Relaxed structures from a DFT study of atomic H adsorbed on Ir(111) precovered with 1.9 (EtCp) per nm²

They can include metastable forms and reference structures, such as a clean host or a free molecule. Learned potentials proposed many of the starting structures, and made any amorphous part.

A slab (C21H27Ir150), relaxed in rev-vdW-DF2 with the first 100 atoms held:
198
Lattice="13.643 0 0 -6.8215 11.8152 0 0 0 30" pbc="T T F"
Ir 1.364 0.788 6
Ir 4.093 0.788 6
Ir 6.821 0.788 6
Ir 9.55 0.788 6
Ir 12.279 0.788 6
Ir 0 3.151 6
Ir 2.729 3.151 6
Ir 5.457 3.151 6
Ir 8.186 3.151 6
Ir 10.914 3.151 6
Ir -1.364 5.514 6
Ir 1.364 5.514 6
Ir 4.093 5.514 6
Ir 6.822 5.514 6
Ir 9.55 5.514 6
Ir -2.729 7.877 6
Ir 0 7.877 6
Ir 2.729 7.877 6
Ir 5.457 7.877 6
Ir 8.186 7.877 6
Ir -4.093 10.24 6
Ir -1.364 10.24 6
Ir 1.364 10.24 6
Ir 4.093 10.24 6
Ir 6.822 10.24 6
Ir 0 0 8.228
Ir 2.729 0 8.228
Ir 5.457 0 8.228
Ir 8.186 0 8.228
Ir 10.914 0 8.228
Ir -1.364 2.363 8.228
Ir 1.364 2.363 8.228
Ir 4.093 2.363 8.228
Ir 6.822 2.363 8.228
Ir 9.55 2.363 8.228
Ir -2.729 4.726 8.228
Ir 0 4.726 8.228
Ir 2.729 4.726 8.228
Ir 5.457 4.726 8.228
Ir 8.186 4.726 8.228
Ir -4.093 7.089 8.228
Ir -1.364 7.089 8.228
Ir 1.364 7.089 8.228
Ir 4.093 7.089 8.228
Ir 6.821 7.089 8.228
Ir -5.457 9.452 8.228
Ir -2.729 9.452 8.228
Ir 0 9.452 8.228
Ir 2.729 9.452 8.228
Ir 5.457 9.452 8.228
Ir 0 1.575 10.456
Ir 2.729 1.575 10.456
Ir 5.457 1.575 10.456
Ir 8.186 1.575 10.456
Ir 10.914 1.575 10.456
Ir -1.364 3.938 10.456
Ir 1.364 3.938 10.456
Ir 4.093 3.938 10.456
Ir 6.822 3.938 10.456
Ir 9.55 3.938 10.456
Ir -2.729 6.301 10.456
Ir 0 6.301 10.456
Ir 2.729 6.301 10.456
Ir 5.457 6.301 10.456
Ir 8.186 6.301 10.456
Ir -4.093 8.665 10.456
Ir -1.364 8.665 10.456
Ir 1.364 8.665 10.456
Ir 4.093 8.665 10.456
Ir 6.821 8.665 10.456
Ir -5.457 11.027 10.456
Ir -2.729 11.027 10.456
Ir 0 11.027 10.456
Ir 2.729 11.027 10.456
Ir 5.457 11.027 10.456
Ir 1.364 0.788 12.684
Ir 4.093 0.788 12.684
Ir 6.821 0.788 12.684
Ir 9.55 0.788 12.684
Ir 12.279 0.788 12.684
Ir 0 3.151 12.684
Ir 2.729 3.151 12.684
Ir 5.457 3.151 12.684
Ir 8.186 3.151 12.684
Ir 10.914 3.151 12.684
Ir -1.364 5.514 12.684
Ir 1.364 5.514 12.684
Ir 4.093 5.514 12.684
Ir 6.822 5.514 12.684
Ir 9.55 5.514 12.684
Ir -2.729 7.877 12.684
Ir 0 7.877 12.684
Ir 2.729 7.877 12.684
Ir 5.457 7.877 12.684
Ir 8.186 7.877 12.684
Ir -4.093 10.24 12.684
Ir -1.364 10.24 12.684
Ir 1.364 10.24 12.684
Ir 4.093 10.24 12.684
Ir 6.822 10.24 12.684
Ir 2.724 0.004 14.896
Ir 5.458 0.021 14.911
Ir 8.186 0.014 14.909
Ir 13.639 0.002 14.91
Ir 4.101 2.35 14.92
Ir 9.54 2.349 14.92
Ir -1.344 2.352 14.912
Ir 1.35 2.363 14.919
Ir 6.823 2.359 14.911
Ir -2.726 4.722 14.892
Ir 0.011 4.727 14.897
Ir 2.735 4.74 14.918
Ir 5.457 4.718 14.896
Ir 8.18 4.718 14.896
Ir -4.093 7.089 14.89
Ir -1.354 7.085 14.897
Ir 1.367 7.091 14.911
Ir 4.074 7.079 14.912
Ir 6.817 7.089 14.89
Ir 2.719 9.444 14.908
Ir -5.46 9.463 14.896
Ir -2.726 9.455 14.89
Ir 0.018 9.452 14.922
Ir 5.449 9.468 14.921
Ir 4.106 11.808 14.909
Ir 2.739 1.579 17.058
Ir 10.899 1.587 17.05
Ir 1.364 3.927 17.062
Ir 4.082 3.948 17.057
Ir -1.374 3.957 17.063
Ir 6.829 3.971 17.133
Ir 9.585 3.964 17.052
Ir -2.742 6.3 17.076
Ir -0.032 6.291 17.133
Ir 5.478 6.298 17.059
Ir 8.189 6.317 17.079
Ir 6.824 8.623 17.05
Ir -4.086 8.655 17.074
Ir -1.403 8.68 17.051
Ir 4.106 8.671 17.055
Ir -5.434 11.006 17.136
Ir -2.744 11.009 17.063
Ir -0.002 11.011 17.052
Ir 2.728 11.029 17.062
Ir 0.002 1.604 17.301
Ir 5.427 1.567 17.298
Ir 8.205 1.573 17.283
Ir 2.748 6.282 17.302
Ir 1.356 8.685 17.279
Ir 5.443 11.013 17.282
C 6.84 3.424 19.185
C 0.436 6.578 19.186
C -5.918 11.271 19.186
C 0.726 0.935 19.278
C 7.549 1.139 19.325
C 5.647 2.531 19.276
C 8.014 2.499 19.272
C 1.805 5.991 19.28
C 0.65 8.057 19.269
C 2.059 8.334 19.324
C 6.338 10.716 19.271
C 5.391 11.797 19.325
C 6.049 1.148 19.361
C -0.674 1.277 19.363
C 2.801 7.031 19.365
H 1.514 1.578 19.679
H 8.972 2.834 19.673
H 4.696 2.893 19.676
H 1.967 4.987 19.681
H -0.12 8.719 19.669
H 6.151 9.718 19.671
H 8.112 0.318 19.776
H 11.431 2.7 19.842
H 6.857 4.324 19.812
H -0.354 6.143 19.812
H 4.803 7.653 19.84
H 2.487 9.233 19.773
H -5.146 10.806 19.812
H -1.24 10.92 19.839
H 4.399 11.717 19.775
H 4.219 0.216 19.967
H -0.57 3.327 19.972
H 4.526 5.917 19.97
C 5.298 0.119 20.172
C -1.193 2.44 20.175
C 4.069 6.9 20.174
C 5.572 0.281 21.674
C -1.19 2.119 21.677
C 3.793 7.057 21.676
H 6.642 0.161 21.902
H 11.816 1.25 21.903
H 3.357 8.042 21.904
H 5.264 1.277 22.027
H -0.174 1.891 22.031
H 3.087 6.289 22.031
H -1.57 2.974 22.256
H 4.723 6.958 22.254
H -1.804 11.342 22.252
